Relaxed structures: P4/nmm BiOI(001) on F-43m BN(100)

4 cells of BiOI(001) on 10 of BN(100), with [010] along [02-1]; the film is strained by +1.1% and +1.1% in the plane and +0.9% along its normal. The learned potential PET-MAD placed the film on the substrate, for up to three pairs of terminations. DFT then relaxed up to 6 Å on each side of the interface, with the rest of the substrate held and the rest of the film rigid, and the same atoms of each slab alone.

The interface (80 B, 16 Bi, 16 I, 80 N and 16 O atoms), relaxed in r2SCAN+rVV10:
208
Lattice="-2.5531 7.6592 0 -7.6592 -2.5531 0 0 0 44.8" pbc="T T F"
B -5.109 0.002 6.59
B -0.003 0.002 6.59
B -7.662 2.555 6.59
B -2.556 2.555 6.59
B -5.109 5.108 6.59
N -7.661 -1.284 6.974
N -5.107 -1.267 6.971
N -7.66 1.286 6.971
N -5.107 1.27 6.974
N -2.554 1.286 6.971
N -7.661 3.823 6.974
N -5.107 3.839 6.971
N -2.554 3.823 6.974
N -5.107 6.376 6.974
N -2.554 6.392 6.971
B -6.383 -1.276 7.878
B -3.828 -1.276 7.878
B -6.382 1.277 7.878
B -3.83 1.277 7.878
B -1.276 1.277 7.878
B -8.935 3.831 7.878
B -6.383 3.83 7.878
B -3.828 3.83 7.878
B -1.277 3.83 7.878
B -3.83 6.383 7.878
N -6.395 0 8.785
N -3.817 0 8.786
N -1.289 0 8.785
N -8.948 2.553 8.785
N -6.37 2.553 8.786
N -3.842 2.553 8.785
N -1.264 2.553 8.786
N -8.923 5.106 8.786
N -6.395 5.106 8.785
N -3.817 5.106 8.786
B -7.658 0.001 9.693
B -5.106 0 9.692
B -2.552 0.001 9.693
B 0 0 9.692
B -7.659 2.553 9.692
B -5.105 2.554 9.693
B -2.553 2.553 9.692
B -7.658 5.107 9.693
B -5.106 5.106 9.692
B -2.552 5.107 9.693
N -7.659 -1.276 10.582
N -5.106 -1.276 10.582
N -7.659 1.276 10.582
N -5.106 1.277 10.582
N -2.553 1.276 10.582
N -7.659 3.83 10.582
N -5.106 3.83 10.582
N -2.553 3.83 10.582
N -5.106 6.383 10.582
N -2.553 6.383 10.582
B -6.383 -1.276 11.485
B -3.83 -1.276 11.485
B -6.383 1.276 11.485
B -3.83 1.276 11.485
B -1.276 1.277 11.485
B -8.936 3.83 11.485
B -6.383 3.83 11.485
B -3.83 3.83 11.485
B -1.276 3.83 11.485
B -3.83 6.383 11.485
N -6.383 0 12.387
N -3.83 0 12.387
N -1.276 0 12.387
N -8.936 2.553 12.387
N -6.383 2.553 12.387
N -3.83 2.553 12.387
N -1.276 2.553 12.387
N -8.936 5.106 12.387
N -6.383 5.106 12.387
N -3.83 5.106 12.387
B -7.659 0 13.29
B -5.106 0 13.29
B -2.553 0 13.29
B 0 0 13.29
B -7.659 2.553 13.29
B -5.106 2.553 13.29
B -2.553 2.553 13.29
B -7.659 5.106 13.29
B -5.106 5.106 13.29
B -2.553 5.106 13.29
N -7.659 -1.276 14.193
N -5.106 -1.276 14.193
N -7.659 1.276 14.193
N -5.106 1.277 14.193
N -2.553 1.276 14.193
N -7.659 3.83 14.193
N -5.106 3.83 14.193
N -2.553 3.83 14.193
N -5.106 6.383 14.193
N -2.553 6.383 14.193
B -6.383 -1.276 15.095
B -3.83 -1.276 15.095
B -6.383 1.276 15.095
B -3.83 1.276 15.095
B -1.276 1.277 15.095
B -8.936 3.83 15.095
B -6.383 3.83 15.095
B -3.83 3.83 15.095
B -1.276 3.83 15.095
B -3.83 6.383 15.095
N -6.383 0 15.998
N -3.83 0 15.998
N -1.276 0 15.998
N -8.936 2.553 15.998
N -6.383 2.553 15.998
N -3.83 2.553 15.998
N -1.276 2.553 15.998
N -8.936 5.106 15.998
N -6.383 5.106 15.998
N -3.83 5.106 15.998
B -7.659 0 16.901
B -5.107 -0.001 16.898
B -2.553 0.001 16.899
B 0 0 16.898
B -7.659 2.552 16.899
B -5.106 2.553 16.901
B -2.554 2.554 16.899
B -7.66 5.106 16.9
B -5.105 5.107 16.898
B -2.554 5.106 16.901
N -7.657 -1.292 17.801
N -5.106 -1.263 17.802
N -7.657 1.29 17.803
N -5.107 1.262 17.803
N -2.554 1.288 17.801
N -7.659 3.816 17.801
N -5.106 3.843 17.8
N -2.555 3.819 17.802
N -5.104 6.372 17.801
N -2.553 6.397 17.803
B -6.383 -1.278 18.716
B -6.382 1.278 18.721
B -3.831 1.281 18.717
B -1.277 1.279 18.71
B -8.935 3.827 18.716
B -6.38 3.826 18.712
B -3.831 3.831 18.718
B -1.278 3.831 18.712
B -6.381 6.382 18.711
B -3.829 6.382 18.717
N -6.398 -0.003 19.626
N -3.818 0 19.619
N -1.289 0.003 19.622
N -8.951 2.552 19.622
N -6.365 2.555 19.626
N -3.842 2.556 19.625
N -1.263 2.552 19.604
N -8.92 5.106 19.623
N -6.394 5.105 19.603
N -3.818 5.107 19.625
B -7.664 -0.002 20.027
B -2.554 0.001 20.019
B -5.104 2.551 20.042
B -7.654 5.105 20.018
B -2.554 5.111 20.036
I -4.974 1.304 23.102
I -1.134 2.577 23.133
I -6.245 5.134 23.13
I -2.423 6.402 23.1
Bi -6.248 -1.25 24.947
Bi -2.419 0.024 24.948
Bi -7.526 2.58 24.943
Bi -3.698 3.856 24.946
O -4.334 -0.61 26.144
O -6.884 0.662 26.145
O -0.503 0.66 26.144
O -3.058 1.939 26.144
O -5.608 3.217 26.145
O -8.167 4.492 26.145
O -1.781 4.493 26.145
O -4.335 5.77 26.145
Bi -4.971 1.304 27.342
Bi -1.142 2.581 27.342
Bi -6.248 5.134 27.342
Bi -2.418 6.41 27.342
I -6.251 -1.256 29.176
I -2.421 0.021 29.176
I -7.527 2.574 29.176
I -3.698 3.85 29.176
I -4.971 1.3 32.418
I -1.141 2.577 32.418
I -6.247 5.13 32.418
I -2.418 6.407 32.418
Bi -6.25 -1.25 34.251
Bi -2.421 0.027 34.251
Bi -7.527 2.58 34.251
Bi -3.697 3.856 34.251
O -4.334 -0.616 35.453
O -6.888 0.661 35.454
O -0.505 0.66 35.453
O -3.058 1.937 35.454
O -5.611 3.213 35.453
O -8.164 4.49 35.454
O -1.781 4.49 35.453
O -4.335 5.767 35.454
Bi -4.973 1.301 36.653
Bi -1.143 2.578 36.653
Bi -6.25 5.131 36.653
Bi -2.42 6.407 36.653
I -6.252 -1.255 38.496
I -2.422 0.021 38.496
I -7.529 2.574 38.496
I -3.699 3.851 38.496

The strained slab of P4/nmm BiOI(001) alone (16 Bi, 16 I and 16 O atoms), relaxed in r2SCAN+rVV10:
48
Lattice="-2.5531 7.6592 0 -7.6592 -2.5531 0 0 0 28.8" pbc="T T F"
I -4.984 1.297 6.705
I -1.157 2.576 6.698
I -6.262 5.128 6.703
I -2.433 6.405 6.702
Bi -6.268 -1.246 8.544
Bi -2.437 0.028 8.546
Bi -7.543 2.583 8.544
Bi -3.714 3.859 8.545
O -4.35 -0.614 9.744
O -6.904 0.664 9.744
O -0.52 0.664 9.745
O -3.074 1.938 9.744
O -5.626 3.216 9.745
O -8.18 4.494 9.744
O -1.796 4.494 9.743
O -4.349 5.768 9.746
Bi -4.987 1.308 10.948
Bi -1.158 2.584 10.948
Bi -6.264 5.137 10.948
Bi -2.434 6.414 10.948
I -6.266 -1.252 12.783
I -2.437 0.024 12.783
I -7.543 2.578 12.783
I -3.713 3.854 12.783
I -4.987 1.304 16.024
I -1.157 2.581 16.024
I -6.263 5.134 16.024
I -2.434 6.41 16.024
Bi -6.266 -1.246 17.857
Bi -2.437 0.03 17.857
Bi -7.543 2.583 17.857
Bi -3.713 3.86 17.857
O -4.35 -0.613 19.06
O -6.904 0.664 19.061
O -0.521 0.664 19.06
O -3.074 1.941 19.061
O -5.627 3.217 19.06
O -8.18 4.494 19.061
O -1.797 4.493 19.06
O -4.351 5.77 19.061
Bi -4.989 1.305 20.259
Bi -1.159 2.581 20.259
Bi -6.265 5.134 20.259
Bi -2.436 6.411 20.259
I -6.268 -1.252 22.102
I -2.438 0.025 22.102
I -7.545 2.578 22.102
I -3.715 3.854 22.102

The interface (80 B, 16 Bi, 16 I, 80 N and 16 O atoms), relaxed in r2SCAN+rVV10:
208
Lattice="-2.5531 7.6592 0 -7.6592 -2.5531 0 0 0 46.08" pbc="T T F"
N -5.109 -1.272 6.604
N -7.662 1.281 6.604
N -2.555 1.281 6.604
N -5.109 3.834 6.604
N -2.556 6.387 6.604
B -6.102 -1.276 7.557
B -4.116 -1.275 7.557
B -8.655 1.277 7.557
B -6.669 1.278 7.557
B -3.549 1.277 7.557
B -1.563 1.278 7.557
B -9.222 3.831 7.557
B -6.102 3.83 7.557
B -4.116 3.831 7.557
B -3.549 6.383 7.557
N -6.384 0 8.383
N -3.83 0 8.383
N -1.278 0 8.383
N -8.937 2.553 8.383
N -6.383 2.553 8.383
N -3.831 2.553 8.383
N -1.277 2.553 8.383
N -8.936 5.106 8.383
N -6.384 5.106 8.383
N -3.83 5.106 8.383
B -7.659 -2.532 9.307
B -7.659 -0.02 9.307
B -5.106 0.021 9.307
B -2.553 -0.02 9.307
B -5.106 2.533 9.307
B -7.659 2.574 9.307
B -2.553 2.574 9.307
B -7.659 5.086 9.307
B -5.106 5.127 9.307
B -2.553 5.086 9.307
N -7.66 -1.277 10.197
N -5.107 -1.276 10.188
N -7.66 1.277 10.188
N -5.107 1.276 10.197
N -2.554 1.277 10.188
N -7.66 3.829 10.197
N -5.107 3.83 10.188
N -2.554 3.829 10.197
N -5.107 6.383 10.197
N -2.554 6.383 10.188
B -6.383 -1.276 11.097
B -3.83 -1.276 11.097
B -6.383 1.276 11.097
B -3.83 1.276 11.097
B -1.276 1.277 11.097
B -8.936 3.83 11.097
B -6.383 3.83 11.097
B -3.83 3.83 11.097
B -1.276 3.83 11.097
B -3.83 6.383 11.097
N -6.383 0 11.999
N -3.83 0 11.999
N -1.276 0 11.999
N -8.936 2.553 11.999
N -6.383 2.553 11.999
N -3.83 2.553 11.999
N -1.276 2.553 11.999
N -8.936 5.106 11.999
N -6.383 5.106 11.999
N -3.83 5.106 11.999
B -7.659 0 12.902
B -5.106 0 12.902
B -2.553 0 12.902
B 0 0 12.902
B -7.659 2.553 12.902
B -5.106 2.553 12.902
B -2.553 2.553 12.902
B -7.659 5.106 12.902
B -5.106 5.106 12.902
B -2.553 5.106 12.902
N -7.659 -1.276 13.805
N -5.106 -1.276 13.805
N -7.659 1.276 13.805
N -5.106 1.277 13.805
N -2.553 1.276 13.805
N -7.659 3.83 13.805
N -5.106 3.83 13.805
N -2.553 3.83 13.805
N -5.106 6.383 13.805
N -2.553 6.383 13.805
B -6.383 -1.276 14.707
B -3.83 -1.276 14.707
B -6.383 1.276 14.707
B -3.83 1.276 14.707
B -1.276 1.277 14.707
B -8.936 3.83 14.707
B -6.383 3.83 14.707
B -3.83 3.83 14.707
B -1.276 3.83 14.707
B -3.83 6.383 14.707
N -6.383 0 15.61
N -3.83 0 15.61
N -1.276 0 15.61
N -8.936 2.553 15.61
N -6.383 2.553 15.61
N -3.83 2.553 15.61
N -1.276 2.553 15.61
N -8.936 5.106 15.61
N -6.383 5.106 15.61
N -3.83 5.106 15.61
B -7.659 0 16.513
B -5.106 0 16.513
B -2.553 0 16.513
B 0 0 16.513
B -7.659 2.553 16.513
B -5.106 2.553 16.513
B -2.553 2.553 16.513
B -7.659 5.106 16.513
B -5.106 5.106 16.513
B -2.553 5.106 16.513
N -7.655 -1.276 17.416
N -5.107 -1.276 17.412
N -7.66 1.276 17.41
N -5.104 1.275 17.415
N -2.552 1.276 17.412
N -7.662 3.831 17.415
N -5.107 3.83 17.412
N -2.554 3.83 17.414
N -5.11 6.383 17.416
N -2.554 6.383 17.412
B -6.364 -1.278 18.319
B -3.849 -1.278 18.32
B -8.919 1.277 18.312
B -6.399 1.278 18.313
B -3.812 1.278 18.316
B -1.29 1.277 18.314
B -8.953 3.827 18.316
B -6.368 3.829 18.314
B -3.847 3.83 18.315
B -3.816 6.383 18.314
N -6.385 0.003 19.227
N -3.829 0.001 19.228
N -1.276 0 19.227
N -8.936 2.551 19.225
N -6.385 2.554 19.227
N -3.831 2.555 19.226
N -1.275 2.554 19.222
N -8.937 5.104 19.231
N -6.381 5.101 19.23
N -3.83 5.106 19.224
B -7.661 -2.27 20.075
B -7.661 -0.283 20.073
B -2.552 -0.282 20.073
B -5.106 0.283 20.072
B -5.107 2.272 20.069
B -7.662 2.833 20.071
B -2.552 2.838 20.063
B -7.66 4.822 20.077
B -2.554 4.823 20.066
B -5.104 5.389 20.072
N -7.664 -1.275 20.997
N -5.102 1.279 20.993
N -7.665 3.824 20.996
N -2.555 3.829 20.986
N -5.1 6.383 20.995
I -5.103 -1.266 24.065
I -1.274 0.017 24.104
I -6.378 2.569 24.108
I -2.55 3.844 24.155
Bi -7.655 0.011 25.934
Bi -3.83 1.292 25.934
Bi -8.927 3.85 25.934
Bi -5.103 5.129 25.935
O -7.015 -1.896 27.131
O -3.19 -0.623 27.13
O -5.739 0.651 27.127
O -8.292 1.934 27.129
O -1.908 1.928 27.132
O -4.466 3.206 27.131
O -7.019 4.485 27.13
O -3.189 5.761 27.131
Bi -5.101 -1.258 28.328
Bi -1.271 0.018 28.328
Bi -6.377 2.571 28.328
Bi -2.548 3.848 28.328
I -7.657 0.011 30.162
I -3.827 1.288 30.162
I -8.933 3.841 30.162
I -5.104 5.118 30.162
I -5.1 -1.262 33.404
I -1.271 0.015 33.404
I -6.377 2.568 33.404
I -2.547 3.844 33.404
Bi -7.656 0.017 35.237
Bi -3.827 1.294 35.237
Bi -8.933 3.847 35.237
Bi -5.103 5.124 35.237
O -7.017 -1.902 36.441
O -3.188 -0.625 36.441
O -5.74 0.651 36.439
O -8.294 1.928 36.441
O -1.911 1.927 36.439
O -4.464 3.204 36.441
O -7.017 4.48 36.439
O -3.187 5.757 36.439
Bi -5.102 -1.261 37.639
Bi -1.273 0.015 37.639
Bi -6.379 2.568 37.639
Bi -2.549 3.845 37.639
I -7.658 0.012 39.482
I -3.829 1.288 39.482
I -8.935 3.841 39.482
I -5.105 5.118 39.482
